Relaxed structures from a DFT study of interstitial H in amorphous Ga2O3

They can include metastable forms and reference structures, such as a clean host or a free molecule. Learned potentials proposed many of the starting structures, and made any amorphous part.

A periodic cell (72 Ga, 1 H and 108 O atoms, charge -1), relaxed in HSE06:
181
Lattice="12.8758 0 0 0 12.8758 0 0 0 12.8758" pbc="T T T"
O 0.062 3.083 0.035
O 2.485 8.742 0.053
O 1.711 0.745 0.173
O 2.993 3.328 0.187
Ga 10.96 9.523 0.203
O 1.246 11.023 0.335
O 7.764 6.237 0.374
Ga 11.351 2.239 0.745
O 2.996 6.107 0.774
Ga 3.776 7.697 0.78
Ga 1.528 2.419 0.895
O 12.589 8.886 0.885
O 12.037 0.476 1.043
Ga 4.738 3.094 0.981
O 8.289 12.106 0.967
O 10.854 4.468 1.09
O 4.676 1.205 1.166
Ga 6.591 7.465 1.24
Ga 6.944 10.811 1.156
O 6.338 4.05 1.297
Ga 12.312 5.577 1.355
O 7.552 9.065 1.399
O 9.537 2.12 1.471
O 10.368 9.427 1.951
Ga 1.27 10.489 2.097
Ga 8.827 0.544 2.153
O 4.749 8.547 2.157
O 5.582 11.42 2.206
Ga 2.726 5.173 2.26
O 0.82 4.89 2.382
O 11.443 6.764 2.503
Ga 5.489 0.355 2.618
O 11.735 2.41 2.645
O 3.882 3.71 2.584
Ga 11.949 8.523 2.66
O 2.827 11.122 2.669
O 7.165 1.151 2.82
O 1.544 2.381 2.756
Ga 7.009 4.751 2.836
O 6.249 6.443 2.773
Ga 11.978 0.226 2.889
Ga 8.804 9.236 2.853
O 8.845 4.75 3.006
Ga 10.006 3.225 3.06
O 0.957 8.841 3.077
Ga 4.291 10.255 3.135
O 12.839 11.398 3.157
O 10.162 12.815 3.294
Ga 0.105 3.488 3.501
Ga 10.122 6.037 3.631
O 3.246 6.351 3.596
O 8.852 7.529 3.612
O 8.031 10.687 3.582
Ga 3.155 2.465 3.82
Ga 4.889 7.331 3.818
O 4.388 0.987 3.958
O 11.18 4.437 4.056
O 6.486 3.689 4.285
O 9.241 2.163 4.449
O 11.42 9.146 4.402
Ga 7.392 2.032 4.548
O 3.754 8.835 4.481
O 12.236 0.864 4.648
Ga 1.962 8.389 4.575
O 6.23 8.4 4.697
Ga 12.63 10.493 4.804
O 4.684 11.194 4.838
Ga 10.364 0.688 5.096
Ga 7.723 7.433 5.114
O 2.256 1.412 5.184
O 3.072 3.847 5.22
Ga 7.788 11.463 5.182
O 6.919 0.306 5.257
O 0.387 3.877 5.299
Ga 3.626 12.757 5.35
Ga 3.156 5.677 5.414
O 10.752 6.503 5.372
O 5.035 6.108 5.486
O 1.712 6.918 5.616
O 1.145 9.623 5.705
Ga 5.226 9.657 5.747
Ga 10.59 8.273 5.816
Ga 11.834 4.988 5.879
O 7.82 5.704 5.864
Ga 0.597 0.231 5.963
Ga 6.255 4.579 5.973
O 9.333 12.127 5.953
O 8.789 8.566 6.121
O 12.084 11.667 6.095
O 2.114 11.982 6.111
Ga 1.701 2.901 6.204
O 6.843 10.47 6.458
O 6.899 2.68 6.572
Ga 6.305 0.85 6.896
O 10.4 1.358 6.904
O 4.546 0.42 7.031
O 0.532 1.623 7.162
O 4.609 8.672 7.182
O 12.713 6.046 7.269
O 11.315 9.127 7.259
Ga 1.878 10.393 7.279
O 11.011 4.181 7.431
O 3.161 6.121 7.418
Ga 5.064 6.857 7.533
Ga 1.394 7.032 7.541
Ga 7.591 9.165 7.589
Ga 9.342 0.023 7.654
O 5.469 4.987 7.68
Ga 8.289 6.038 7.708
O 6.97 7.385 7.701
Ga 11.712 10.89 7.816
O 2.225 3.365 7.916
O 7.682 0.652 8.089
Ga 11.045 2.497 8.172
O 3.499 10.781 8.226
O 0.575 11.387 8.188
Ga 7.829 2.667 8.333
O 9.91 6.677 8.273
O 1.393 8.717 8.329
O 7.841 4.524 8.608
Ga 11.477 5.645 8.599
Ga 3.885 12.557 8.618
O 10.496 11.997 8.725
Ga 2.856 4.861 8.753
O 8.951 9.28 8.847
Ga 1.274 2.063 8.891
Ga 10.594 8.484 8.869
Ga 4.605 9.336 8.993
O 6.449 9.904 9.126
O 2.28 0.463 9.202
O 9.433 2.323 9.237
O 12.337 2.264 9.435
O 6.24 2.596 9.373
Ga 5.935 4.433 9.397
O 1.602 6.061 9.391
O 4.8 7.445 9.44
O 11.871 7.38 9.668
O 11.697 9.973 9.684
H 0.83 5.642 9.811
Ga 1.058 12.078 9.793
O 5.265 12.599 9.859
O 4.059 4.321 9.985
Ga 0.482 8.99 10.032
O 12.116 4.942 10.275
Ga 7.868 9.709 10.306
O 1.589 3.055 10.525
O 1.631 10.525 10.536
Ga 10.817 11.66 10.647
Ga 5.775 1.554 10.837
O 4.256 9.752 10.8
O 6.419 5.479 10.87
Ga 5.821 7.229 10.928
O 12.616 12.686 10.865
Ga 12.605 3.26 11.02
Ga 9.142 1.938 11.058
O 7.515 8.069 11.068
O 9.052 10.824 11.064
Ga 5.216 11.268 11.129
O 3.937 1.404 11.228
Ga 3.317 3.178 11.246
Ga 11.539 6.548 11.287
O 9.874 0.295 11.45
O 7.423 0.95 11.377
O 9.847 5.778 11.397
O 10.782 2.793 11.792
O 5.458 3.168 12.03
O 8.327 3.485 11.955
Ga 8.781 7.157 12.038
Ga 2.68 10.341 12.018
Ga 8.293 12.273 11.961
O 10.341 8.135 12.054
O 6.709 11.013 12.142
Ga 6.819 4.441 12.395
Ga 0.76 8.14 12.39
O 11.389 11.091 12.37
O 3.921 11.658 12.436
Ga 9.855 4.3 12.462
O 12.795 6.398 12.646
O 5.352 7.515 12.694
Ga 0.028 12.291 12.675
Ga 3.471 0.491 12.79

A periodic cell (72 Ga and 108 O atoms), relaxed in r2SCAN:
180
Lattice="12.8758 0 0 0 12.8758 0 0 0 12.8758" pbc="T T T"
O 1.689 0.911 0.022
O 12.861 6.543 0.015
O 0.059 3.241 0.055
O 2.464 8.779 0.133
O 2.988 3.518 0.168
Ga 11.067 9.627 0.339
O 1.384 11.265 0.27
O 7.84 6.272 0.387
Ga 11.312 2.269 0.68
Ga 3.899 7.825 0.747
Ga 1.54 2.532 0.867
Ga 4.729 3.085 0.916
O 12.052 0.519 0.981
O 10.768 4.351 1.037
O 2.692 6.433 0.967
Ga 1.18 7.662 0.981
O 8.229 12.061 0.993
O 4.609 1.193 1.08
Ga 6.838 10.794 1.145
O 6.355 3.989 1.248
O 12.755 9.157 1.173
Ga 6.663 7.452 1.271
O 9.503 2.044 1.439
Ga 12.253 5.379 1.358
O 7.577 9.093 1.37
Ga 1.065 10.543 1.881
O 4.909 8.552 2.127
O 10.409 9.416 2.06
Ga 8.81 0.484 2.159
O 5.39 11.388 2.156
Ga 2.715 5.157 2.3
O 11.273 6.677 2.318
O 0.822 4.802 2.381
Ga 5.437 0.349 2.539
O 3.886 3.691 2.545
O 11.732 2.353 2.595
O 1.538 2.318 2.732
O 6.266 6.367 2.738
Ga 11.964 0.296 2.839
O 7.119 1.095 2.808
Ga 6.968 4.666 2.816
Ga 11.897 8.342 2.78
O 0.911 7.781 2.895
Ga 8.774 9.258 2.865
O 2.475 10.03 2.857
Ga 9.98 3.158 2.993
O 8.797 4.651 2.965
O 12.87 11.427 3.142
Ga 4.268 10.128 3.159
O 10.177 12.774 3.292
Ga 0.082 3.416 3.535
Ga 10.014 5.97 3.478
O 8.783 7.484 3.457
O 3.41 6.276 3.576
O 7.986 10.712 3.602
Ga 3.136 2.442 3.791
O 4.314 0.918 3.897
O 11.203 4.366 3.949
Ga 5.06 7.235 3.897
O 6.473 3.644 4.29
Ga 2.083 8.277 4.284
O 9.216 2.124 4.404
Ga 7.37 1.992 4.528
O 3.93 8.674 4.528
O 11.621 8.981 4.508
O 12.242 0.917 4.618
O 6.412 8.332 4.762
Ga 12.695 10.478 4.784
O 4.621 11.12 4.827
Ga 10.372 0.713 5.084
Ga 7.935 7.337 5.108
O 2.214 1.383 5.181
O 3.079 3.796 5.186
O 10.52 6.35 5.23
Ga 7.83 11.505 5.213
O 6.886 0.297 5.291
O 0.382 3.902 5.328
Ga 3.287 5.619 5.414
Ga 3.646 12.74 5.37
O 5.165 6.041 5.487
O 1.834 6.839 5.473
O 1.282 9.552 5.47
Ga 5.315 9.586 5.739
Ga 11.757 5.015 5.787
Ga 0.627 0.296 5.894
Ga 6.383 4.555 6.012
O 7.945 5.657 5.95
Ga 10.987 7.961 6.013
O 12.148 11.685 6.047
O 9.364 12.189 6.006
O 9.07 8.46 6.064
O 2.103 11.972 6.121
Ga 1.707 2.899 6.22
O 6.925 10.432 6.485
O 6.94 2.693 6.586
Ga 6.297 0.89 6.937
O 10.408 1.496 6.852
O 12.348 6.675 6.856
O 4.533 0.419 7.01
Ga 1.952 10.322 7.105
O 0.494 1.615 7.179
Ga 1.371 7.01 7.249
O 4.707 8.661 7.213
Ga 7.862 9.072 7.344
O 3.282 6.101 7.39
O 11.354 9.19 7.355
O 11.317 4.315 7.508
Ga 5.145 6.837 7.564
Ga 9.35 0.199 7.694
O 5.608 5.004 7.702
Ga 11.588 10.998 7.715
Ga 8.452 6.053 7.82
O 7.11 7.414 7.765
O 2.422 3.174 7.901
O 7.65 0.681 8.142
Ga 11.126 2.582 8.148
O 1.552 8.651 8.117
O 3.466 10.759 8.225
O 0.534 11.032 8.229
Ga 7.848 2.725 8.363
O 10.088 6.745 8.448
O 1.056 5.691 8.568
Ga 11.984 5.759 8.639
Ga 3.86 12.545 8.595
O 7.991 4.535 8.675
Ga 2.691 4.841 8.653
O 10.524 12.135 8.714
O 8.909 9.403 8.798
Ga 1.292 2.034 8.915
Ga 10.557 8.523 8.953
Ga 4.545 9.286 9.009
O 2.209 0.357 9.181
O 9.482 2.249 9.191
O 6.207 2.639 9.341
O 12.376 2.353 9.449
Ga 5.845 4.456 9.433
O 4.882 7.433 9.453
Ga 0.357 9.212 9.458
O 6.217 10.134 9.517
O 11.511 10.036 9.74
Ga 1.02 11.958 9.748
O 12.183 7.603 9.798
O 5.222 12.654 9.827
O 3.953 4.519 9.956
Ga 7.835 9.754 10.273
O 1.621 3.122 10.494
O 12.105 5.07 10.455
O 1.361 10.312 10.588
Ga 5.744 1.509 10.747
Ga 10.776 11.66 10.676
O 4.057 9.659 10.811
O 12.604 12.7 10.763
O 6.468 5.475 10.856
Ga 5.937 7.232 10.918
Ga 9.159 1.917 11.031
Ga 12.667 3.381 11.013
Ga 5.237 11.137 10.963
O 3.891 1.503 11.125
O 7.609 8.101 11.084
O 9.024 10.835 11.09
Ga 3.345 3.294 11.218
O 7.404 0.967 11.347
Ga 11.704 6.704 11.402
O 9.857 0.285 11.512
O 9.957 5.949 11.451
O 10.814 2.785 11.728
O 8.365 3.511 11.854
Ga 2.62 10.282 11.94
O 5.426 3.217 11.961
Ga 8.226 12.277 11.982
Ga 8.891 7.28 12.142
O 10.499 8.236 12.167
O 6.622 11.058 12.177
O 3.855 11.678 12.227
Ga 9.908 4.352 12.284
Ga 6.854 4.421 12.36
O 11.465 11.145 12.404
Ga 3.429 0.5 12.618
Ga 0.069 12.435 12.578
O 5.395 7.393 12.693
